Relaxed surfaces of ScAlO3 (Pnma)

Miller indices refer to the conventional cell with roughly a = 5.2 Å, b = 7.2 Å, c = 4.9 Å. A slab's termination, or an adsorbate's site, needn't be the most stable one. Unless it was free, the lattice is the bulk crystal's, which may come from another functional.

A (121) slab (20 Al, 60 O and 20 Sc atoms), relaxed in r2SCAN:
100
Lattice="7.1812 0 0 -0.4167 10.1688 0 0 0 27.2229" pbc="T T F"
O 0.895 10.003 7.473
O 5.169 3 7.632
O 1.521 4.581 7.703
O 5.371 8.035 7.685
O 3.559 6.116 7.93
Sc 3.536 4.044 8.259
O 3.767 0.712 8.423
Sc 6.956 3.936 8.426
Al 1.87 1.106 8.538
Sc -0.064 8.765 8.529
Al 5.436 1.483 8.605
O 0.125 1.908 8.644
Al 1.828 6.19 8.557
Sc 3.772 8.872 8.629
Al 5.205 6.506 8.652
O -0.092 6.318 8.839
O 1.932 7.97 9.179
O 5.581 9.968 9.442
O 2.512 2.71 9.525
O 5.055 4.833 9.499
O 4.651 7.484 10.073
O 1.637 0.296 10.158
O 2.183 5.425 10.174
O 5.242 2.182 10.286
O 0.117 3.839 10.49
Sc 0.033 1.527 10.824
Sc 3.441 1.401 10.948
O -0.09 8.275 10.976
Al 1.674 8.888 11.016
Al 5.307 8.94 11.047
Al 1.917 3.826 11.068
Al 5.508 3.861 11.083
Sc 0.344 6.233 11.133
O 3.465 9.518 11.056
Sc 3.774 6.149 11.353
O 3.712 3.887 11.663
O 5.746 5.551 11.926
O 1.624 2.248 12.014
O 2.185 7.358 11.994
O 6.286 0.225 12.133
O 1.312 4.938 12.551
O 6.006 2.917 12.664
O 4.994 7.983 12.664
O 1.448 9.782 12.758
O 3.892 1.282 13.013
Sc 3.403 9.17 13.351
Sc -0.336 9.071 13.493
Al 2.108 1.324 13.611
Al 5.698 1.324 13.611
O 3.704 5.806 13.564
Al 1.899 6.408 13.611
Al 5.49 6.408 13.611
Sc 4.135 3.746 13.73
O 0.095 7.011 13.659
Sc 0.396 3.647 13.872
O 0.324 1.365 14.21
O 2.351 3.035 14.465
O 5.986 4.834 14.559
O 4.974 9.9 14.559
O 2.487 7.879 14.672
O 5.11 2.423 15.09
O 2.592 0.4 15.209
O 1.614 5.458 15.229
O 5.234 7.265 15.297
O 0.087 8.929 15.56
Sc 0.025 6.668 15.87
Sc 3.455 6.584 16.09
Al 5.472 8.956 16.14
O 0.334 3.299 16.167
Al 2.125 3.929 16.207
Al 5.673 3.877 16.176
O 3.889 4.542 16.247
Al 1.882 8.991 16.155
Sc 0.775 1.247 16.274
Sc 4.183 1.121 16.399
O 3.682 8.978 16.733
O 6.155 0.466 16.937
O 1.616 7.391 17.049
O 2.579 2.352 17.065
O 6.329 5.333 17.15
O 5.925 7.984 17.724
O 1.287 10.107 17.697
O 5.4 2.849 17.781
O 1.867 4.847 18.044
O 3.891 6.499 18.384
O 4.091 0.74 18.579
Al 5.96 1.165 18.618
Sc 0.027 3.945 18.594
Al 5.775 6.311 18.571
Al 2.346 1.542 18.685
Sc 3.863 4.051 18.694
Al 1.971 6.627 18.666
O 0.449 1.936 18.8
Sc 4.024 8.881 18.796
Sc 0.263 8.773 18.964
O 0.24 6.701 19.293
O 5.609 4.782 19.538
O 2.278 8.235 19.519
O 5.811 9.817 19.591
O 2.903 2.814 19.75

A (100) slab (8 Al, 24 O and 8 Sc atoms), relaxed in r2SCAN:
40
Lattice="4.9283 0 0 0 7.2118 0 0 0 24.7689" pbc="T T F"
O 4.108 3.758 7.628
O 4.108 7.059 7.628
O 1.92 5.409 8.148
Sc 4.763 1.803 8.213
O 2.808 1.803 8.558
Al 2.558 3.732 8.58
Sc 4.89 5.409 8.599
Al 2.558 7.086 8.58
O 0.975 0.429 9.448
O 0.975 3.177 9.448
O 3.381 4.045 10.145
O 3.381 6.772 10.145
Sc 2.306 1.803 10.692
O 0.613 5.409 10.808
Al 0.012 3.651 11.048
Al 0.012 7.166 11.048
O 4.341 1.803 11.208
Sc 2.553 5.409 11.519
O 1.512 0.44 12.085
O 1.512 3.166 12.085
O 3.977 4.046 12.684
O 3.977 6.772 12.684
Sc 0.089 1.803 13.25
O 1.877 5.409 13.561
Al 2.476 0.045 13.72
Al 2.476 3.561 13.72
O 3.077 1.803 13.961
Sc 4.77 5.409 14.077
O 0.917 0.439 14.624
O 0.917 3.166 14.624
O 3.439 4.035 15.321
O 3.439 6.783 15.321
Al 0.093 0.126 16.189
Sc 2.426 1.803 16.17
Al 0.093 3.48 16.189
O 0.343 5.409 16.211
O 4.384 1.803 16.621
Sc 2.299 5.409 16.556
O 1.644 0.152 17.141
O 1.644 3.454 17.141

A (021) slab (16 Al, 48 O and 16 Sc atoms), relaxed in r2SCAN:
80
Lattice="5.2231 0 0 0 12.2132 0 0 0 27.2922" pbc="T T F"
O 2.685 0.444 7.463
O 1.451 9.58 8.031
O 3.93 9.216 8.153
Sc 2.8 10.96 8.392
Al 2.547 1.686 8.609
Al 2.539 8.202 8.612
O 1.092 7.076 8.676
O 3.018 3.386 8.829
Sc 2.183 5.21 8.781
O 0.299 4.622 8.904
O 3.529 6.698 9.063
O 1.007 1.574 9.533
Sc 0.155 9.24 9.471
Al 5.123 6.224 9.741
O 3.734 1.164 9.884
Sc 4.857 3.11 10.002
Al 0 0.131 10.219
O 1.584 11.376 10.155
O 4.199 10.842 10.275
O 2.34 8.782 10.376
O 1.706 5.575 10.9
O 5.005 7.666 11.011
O 4.195 5.115 11.129
Al 2.591 10.347 11.34
Sc 2.283 1.227 11.447
Sc 2.981 7.212 11.424
O 1.093 3.17 11.658
Al 2.658 4.207 11.72
O 0.262 0.659 11.949
O 3.663 2.726 11.938
O 1.074 9.867 12.423
O 3.691 9.403 12.622
O 2.894 11.876 12.572
Sc 0.365 5.447 12.659
Al 0.035 8.355 12.795
Al 0.02 2.258 12.941
O 1.578 7.269 13.038
Sc 4.88 11.248 13.107
O 2.358 4.792 13.385
O 4.208 6.857 13.358
O 1.596 1.801 13.934
O 4.97 3.865 13.907
Sc 2.268 9.623 14.185
O 4.19 1.388 14.254
Al 2.631 6.399 14.351
Al 2.646 0.302 14.497
Sc 2.977 3.21 14.633
O 0.282 8.994 14.721
O 1.08 11.467 14.67
O 3.686 11.004 14.869
O 2.873 7.998 15.343
O 1.051 5.931 15.355
Al 0.046 4.45 15.572
O 3.705 5.488 15.635
Sc 4.895 7.431 15.845
Sc 0.369 1.445 15.868
Al 5.203 10.524 15.952
O 1.583 3.542 16.163
O 2.393 0.991 16.282
O 4.318 3.082 16.393
O 4.952 12.089 16.916
O 1.587 10.029 17.018
Al 2.612 8.527 17.074
O 4.195 9.495 17.137
Sc 2.245 5.547 17.291
O 1.122 7.493 17.408
Al 2.511 2.433 17.551
O 3.619 7.084 17.759
Sc 2.766 11.63 17.822
O 0.917 1.96 18.229
O 2.91 4.036 18.389
Sc 4.794 3.448 18.511
O 0.406 5.271 18.464
O 3.703 1.582 18.617
Al 5.15 0.456 18.681
Al 5.159 6.972 18.683
Sc 0.188 9.91 18.9
O 1.319 11.655 19.139
O 4.063 11.291 19.262
O 0.074 8.214 19.83

A (120) slab (16 Al, 48 O and 16 Sc atoms), relaxed in r2SCAN:
80
Lattice="4.9283 0 0 0 12.6938 0 0 0 26.3654" pbc="T T F"
O 0.51 11.479 7.264
O 3.863 5.413 7.666
Sc 0.05 9.69 7.842
O 1.747 3.123 7.87
O 1.227 7.829 7.969
Al 0.076 0.174 8.19
Sc 4.875 3.594 8.154
O 3.042 9.857 8.181
Al 0.069 6.576 8.297
O 4.068 1.654 8.364
O 1.572 0.605 9.026
Al 2.473 2.216 9.241
O 3.847 7.51 9.27
O 0.749 5.288 9.361
Al 2.356 8.598 9.38
Sc 2.381 11.408 9.383
Sc 2.722 5.622 9.515
O 0.908 9.796 9.697
O 4.306 12.008 9.663
O 3.502 3.797 9.936
O 1.008 2.838 10.431
O 1.775 7.388 10.735
Sc 0.15 0.982 10.838
O 3.377 9.686 10.778
Al 0.055 4.389 10.944
Al 4.912 10.774 11.038
O 3.106 1.414 11.057
Sc 4.75 7.905 11.214
O 1.532 11.813 11.249
O 3.958 5.962 11.436
O 1.503 4.986 11.925
Sc 2.383 3.067 12.154
O 0.571 9.522 12.341
O 4.009 11.821 12.273
Al 2.511 0.202 12.449
Al 2.411 6.545 12.368
O 4.351 3.551 12.53
O 1.014 1.305 12.674
Sc 2.543 10.037 12.671
O 3.357 8.102 12.988
O 0.893 7.143 13.377
O 3.479 1.246 13.692
Sc 0.079 5.208 13.694
O 1.886 11.694 13.836
Al 0.047 2.349 13.916
O 3.035 5.723 14.024
Al 4.875 8.7 13.997
O 1.544 3.424 14.092
Sc 4.847 12.178 14.211
O 3.967 10.259 14.44
O 1.494 9.283 14.929
O 3.996 3.432 15.116
Sc 2.286 7.34 15.151
O 0.641 1.137 15.308
Al 2.448 4.471 15.327
Al 2.519 10.856 15.422
Sc 2.614 1.569 15.528
O 0.913 5.559 15.588
O 4.239 7.857 15.63
O 3.472 12.407 15.934
O 1.038 11.448 16.43
O 1.842 3.237 16.702
O 3.372 5.449 16.668
Sc 0.257 9.623 16.85
Sc 4.845 3.837 16.983
Al 4.821 6.647 16.985
O 3.213 9.957 17.005
Al 0.009 0.336 17.124
O 1.383 7.735 17.095
O 4.037 1.946 17.339
O 1.604 0.897 18.001
Al 2.533 8.669 18.068
Al 2.54 2.378 18.175
O 0.577 5.388 18.184
Sc 2.411 11.651 18.211
O 3.692 7.416 18.396
Sc 2.514 5.555 18.523
O 4.211 12.122 18.496
O 1.399 9.832 18.7
O 2.974 3.766 19.101
